Relaxed structures: Fm-3m CaF2(110) on Pnma LaFeO3(100)

2 cells of CaF2(110) on 1 of LaFeO3(100), with [001] along [001]; the film is strained by +2.0% and +1.9% in the plane and −1.8% along its normal. The learned potential PET-MAD placed the film on the substrate, for up to three pairs of terminations. DFT then relaxed up to 6 Å on each side of the interface, with the rest of the substrate held and the rest of the film rigid, and the same atoms of each slab alone.

The interface (20 Ca, 40 F, 14 Fe, 14 La and 42 O atoms), relaxed in r2SCAN+rVV10:
130
Lattice="5.5332 0 0 0 7.8196 0 0 0 51.2" pbc="T T F"
O 3.807 0.089 6.823
O 3.803 3.819 6.822
O 0.402 1.957 7.693
La 2.934 5.866 7.653
Fe 5.383 0.086 7.867
La 2.817 1.957 7.875
Fe 5.381 3.827 7.866
O 5.338 5.861 7.859
O 1.54 4.141 8.893
O 1.538 7.588 8.889
O 4.352 0.262 9.461
O 4.351 3.643 9.46
La 0.08 5.864 10.343
Fe 2.748 0.021 10.523
O 2.384 1.955 10.485
Fe 2.749 3.89 10.523
O 3.104 5.865 10.511
La 5.513 1.955 10.727
O 1.223 4.206 11.746
O 1.223 7.522 11.747
O 3.972 0.311 12.087
O 3.972 3.599 12.087
La 2.731 5.865 13.125
O 0.413 1.955 13.213
Fe 0 0 13.29
Fe 0 3.91 13.29
O 5.12 5.865 13.368
La 2.802 1.955 13.456
O 1.561 4.221 14.494
O 1.561 7.508 14.494
O 4.328 0.311 14.859
O 4.328 3.599 14.859
La 0.035 5.865 15.897
O 2.353 1.955 15.985
Fe 2.767 0 16.062
Fe 2.767 3.91 16.062
O 3.18 5.865 16.14
La 5.498 1.955 16.228
O 1.206 4.221 17.266
O 1.206 7.508 17.266
O 3.972 0.311 17.631
O 3.972 3.599 17.631
La 2.731 5.865 18.668
Fe 0 0 18.834
O 0.413 1.955 18.756
Fe 0 3.91 18.834
O 5.12 5.865 18.912
La 2.802 1.955 19
O 1.561 4.221 20.038
O 1.561 7.508 20.038
O 4.318 0.285 20.425
O 4.318 3.625 20.425
La 5.531 5.865 21.383
O 2.384 1.955 21.532
Fe 2.767 3.919 21.651
O 3.136 5.865 21.724
Fe 2.767 7.811 21.651
La 5.487 1.955 21.767
O 1.1 4.164 22.672
O 1.1 7.566 22.672
O 3.862 0.254 23.329
O 3.862 3.656 23.329
O 0.212 1.955 24.219
Fe 0.067 3.975 24.237
Fe 0.067 7.755 24.237
La 2.744 5.865 24.376
O 5.126 5.865 24.394
La 2.65 1.955 24.677
O 1.63 4.012 25.335
O 1.63 7.718 25.335
F 2.879 1.956 27.114
F 2.834 5.866 27.218
F 0.197 1.956 27.494
F 0.133 5.866 27.54
Ca 1.363 3.967 27.552
Ca 1.363 7.764 27.552
Ca 4.194 1.956 29.222
Ca 4.155 5.866 29.225
F 2.792 0.024 29.268
F 2.792 3.888 29.268
F 5.48 0.004 29.355
F 5.48 3.909 29.355
F 2.774 1.956 31.145
F 2.758 5.866 31.137
Ca 1.387 0.004 31.187
F 0.031 1.956 31.17
Ca 1.387 3.908 31.187
F 0.023 5.866 31.17
F 2.786 0.001 33.045
F 5.526 0.002 33.044
Ca 4.156 1.957 33.045
F 2.786 3.911 33.045
F 5.526 3.911 33.044
Ca 4.156 5.866 33.045
Ca 1.39 0.002 34.93
F 0.019 1.956 34.93
F 2.76 1.957 34.929
Ca 1.39 3.911 34.93
F 0.019 5.865 34.93
F 2.76 5.866 34.929
F 2.786 0.001 36.815
F 5.526 0.002 36.814
Ca 4.156 1.957 36.815
F 2.786 3.911 36.815
F 5.526 3.911 36.814
Ca 4.156 5.866 36.815
Ca 1.39 0.002 38.7
F 0.019 1.956 38.7
F 2.76 1.957 38.7
Ca 1.39 3.911 38.7
F 0.019 5.865 38.7
F 2.76 5.866 38.7
F 2.786 0 40.595
F 5.53 0 40.596
Ca 4.157 1.957 40.555
F 2.786 3.91 40.595
F 5.53 3.909 40.596
Ca 4.157 5.866 40.555
F 0.026 1.954 42.444
F 2.748 1.954 42.446
F 0.026 5.863 42.444
F 2.748 5.864 42.446
Ca 1.389 3.908 42.555
Ca 1.389 7.818 42.555
Ca 4.155 1.952 44.182
Ca 4.155 5.862 44.182
F 2.868 3.907 44.369
F 5.445 3.908 44.365
F 2.868 7.817 44.369
F 5.445 7.818 44.365

The strained slab of Fm-3m CaF2(110) alone (20 Ca and 40 F atoms), relaxed in r2SCAN+rVV10:
60
Lattice="5.5332 0 0 0 7.8196 0 0 0 30.24" pbc="T T F"
F 0.095 1.956 6.641
F 2.682 1.956 6.641
F 0.095 5.865 6.641
F 2.682 5.866 6.641
Ca 1.389 0.001 6.805
Ca 1.389 3.911 6.805
Ca 4.155 1.956 8.444
Ca 4.155 5.866 8.444
F 2.792 0.001 8.549
F 5.518 0.001 8.549
F 2.792 3.911 8.549
F 5.518 3.911 8.549
Ca 1.389 0.002 10.437
F 0.018 1.957 10.402
F 2.761 1.957 10.402
Ca 1.389 3.911 10.437
F 0.018 5.867 10.402
F 2.76 5.866 10.402
F 2.785 0.002 12.293
F 5.525 0.003 12.293
Ca 4.155 1.958 12.293
F 2.785 3.912 12.293
F 5.525 3.912 12.293
Ca 4.155 5.867 12.293
Ca 1.389 0.003 14.178
F 0.018 1.957 14.178
F 2.759 1.958 14.178
Ca 1.389 3.912 14.178
F 0.018 5.867 14.178
F 2.759 5.867 14.178
F 2.785 0.002 16.064
F 5.525 0.003 16.063
Ca 4.155 1.958 16.064
F 2.785 3.912 16.064
F 5.525 3.912 16.063
Ca 4.155 5.867 16.064
Ca 1.389 0.003 17.949
F 0.018 1.957 17.949
F 2.759 1.958 17.948
Ca 1.389 3.912 17.949
F 0.018 5.867 17.949
F 2.759 5.867 17.948
F 2.785 0.001 19.844
F 5.529 0.001 19.844
Ca 4.155 1.958 19.804
F 2.785 3.911 19.844
F 5.529 3.911 19.844
Ca 4.155 5.867 19.804
F 0.025 1.955 21.693
F 2.747 1.955 21.694
F 0.025 5.864 21.693
F 2.747 5.865 21.694
Ca 1.388 0 21.803
Ca 1.388 3.909 21.803
Ca 4.154 1.954 23.431
Ca 4.154 5.863 23.431
F 5.444 0 23.614
F 2.867 3.908 23.618
F 5.444 3.909 23.614
F 2.867 7.818 23.618

The interface (20 Ca, 40 F, 14 Fe, 14 La and 42 O atoms), relaxed in r2SCAN+rVV10:
130
Lattice="5.5332 0 0 0 7.8196 0 0 0 51.2" pbc="T T F"
O 2.05 3.878 6.837
O 3.826 0.021 6.894
O 0.181 1.993 7.829
Fe 0.411 3.865 7.785
O 5.289 5.624 7.784
Fe 5.365 0.057 7.905
La 2.816 1.887 7.947
La 2.92 5.769 7.863
O 1.488 7.561 8.781
O 4.061 3.632 9.296
O 1.283 4.092 9.426
O 4.355 0.176 9.54
La 0.024 5.834 10.478
O 2.352 1.876 10.553
Fe 2.728 3.854 10.65
O 3.069 5.876 10.609
Fe 2.776 0.005 10.676
La 5.479 2.037 10.697
O 1.2 7.496 11.802
O 1.254 4.212 11.945
O 3.972 0.311 12.175
O 3.972 3.599 12.175
La 2.731 5.865 13.213
O 0.413 1.955 13.301
Fe 0 0 13.379
Fe 0 3.91 13.379
La 2.802 1.955 13.544
O 5.12 5.865 13.456
O 1.561 4.221 14.582
O 1.561 7.508 14.582
O 4.328 0.311 14.947
O 4.328 3.599 14.947
La 0.035 5.865 15.985
O 2.353 1.955 16.073
Fe 2.767 0 16.15
Fe 2.767 3.91 16.15
O 3.18 5.865 16.228
La 5.498 1.955 16.316
O 1.206 4.221 17.354
O 1.206 7.508 17.354
O 3.972 0.311 17.719
O 3.972 3.599 17.719
O 0.413 1.955 18.845
La 2.731 5.865 18.756
Fe 0 0 18.922
Fe 0 3.91 18.922
O 5.12 5.865 19
La 2.802 1.955 19.088
O 1.561 4.221 20.126
O 1.561 7.508 20.126
O 4.322 3.641 20.462
O 4.348 0.288 20.556
O 2.356 1.958 21.523
La 0.028 5.853 21.519
Fe 2.778 0.039 21.734
Fe 2.755 3.909 21.694
La 5.508 1.99 21.847
O 3.155 5.899 21.846
O 1.131 7.629 22.756
O 1.25 4.199 22.964
O 3.974 3.492 23.124
O 3.828 0.377 23.533
O 5.128 5.947 24.223
Fe 5.34 3.973 24.35
Fe 0.111 7.813 24.299
O 0.363 1.986 24.443
La 2.744 5.847 24.364
La 2.735 2.042 24.946
O 1.561 7.559 25.591
O 3.972 3.925 25.692
F 1.35 4.272 25.779
F 4.164 1.585 27.184
Ca 0.257 0.011 27.424
Ca 5.436 3.707 27.374
F 1.416 1.966 27.499
F 4.734 5.873 27.686
F 1.522 4.111 29.125
Ca 2.961 1.838 29.174
F 1.681 7.599 29.16
F 4.243 3.727 29.311
Ca 3.134 5.793 29.31
F 4.383 0.026 29.368
F 1.651 1.905 31.047
Ca 0.293 3.856 31.114
F 4.5 5.793 31.131
Ca 0.292 7.768 31.148
F 4.464 1.909 31.177
F 1.706 5.827 31.171
Ca 3.07 1.905 33.014
F 1.7 3.859 33.014
F 4.44 3.86 33.014
Ca 3.07 5.815 33.014
F 1.7 7.769 33.014
F 4.44 7.77 33.014
F 1.674 1.905 34.899
F 4.466 1.904 34.9
Ca 0.304 3.86 34.9
F 1.674 5.815 34.899
F 4.466 5.814 34.9
Ca 0.304 7.77 34.9
Ca 3.07 1.905 36.785
F 1.7 3.859 36.785
F 4.44 3.86 36.784
Ca 3.07 5.815 36.785
F 1.7 7.769 36.785
F 4.44 7.77 36.784
F 1.674 1.905 38.669
F 4.466 1.904 38.67
Ca 0.304 3.86 38.67
F 1.674 5.815 38.669
F 4.466 5.814 38.67
Ca 0.304 7.77 38.67
Ca 3.071 1.905 40.525
Ca 3.071 5.815 40.525
F 1.7 3.858 40.565
F 4.444 3.858 40.565
F 1.7 7.768 40.565
F 4.444 7.768 40.565
F 1.662 1.903 42.415
F 4.473 1.902 42.414
F 1.662 5.812 42.415
F 4.473 5.812 42.414
Ca 0.303 3.857 42.524
Ca 0.303 7.767 42.524
Ca 3.069 1.901 44.152
Ca 3.069 5.811 44.152
F 1.782 3.856 44.339
F 4.359 3.857 44.335
F 1.782 7.766 44.339
F 4.359 7.767 44.335
